Relaxed crystal structures

Ba4Ta2O9 (P63/m), relaxed in SCAN:
{"group": "P6_3/m", "cell": {"a": 6.081, "c": 16.491}, "sites": [["Ba", "2a", 0, 0, 0.25], ["Ba", "2b", 0, 0, 0], ["Ba", "4f", "1/3", "2/3", 0.1335], ["Ta", "4f", "1/3", "2/3", 0.6596], ["O", "6h", 0.4739, 0.0458, 0.25], ["O", "12i", 0.1101, 0.3562, 0.6084]]}
